Relaxed crystal structures

ErInTe2 (R-3m), relaxed in r2SCAN:
{"group": "R-3m", "cell": {"a": 4.374, "c": 24.259}, "sites": [["Er", "3a", 0, 0, 0], ["In", "3b", 0, 0, 0.5], ["Te", "6c", 0, 0, 0.2614]]}

Cs2SnTe5 (I4/mcm), relaxed in r2SCAN:
{"group": "I4/mcm", "cell": {"a": 9.157, "c": 15.813}, "sites": [["Cs", "4a", 0, 0, 0.25], ["Cs", "4c", 0, 0, 0], ["Sn", "4b", 0, 0.5, 0.25], ["Te", "4d", 0, 0.5, 0], ["Te", "16l", 0.166, 0.666, 0.1376]]}
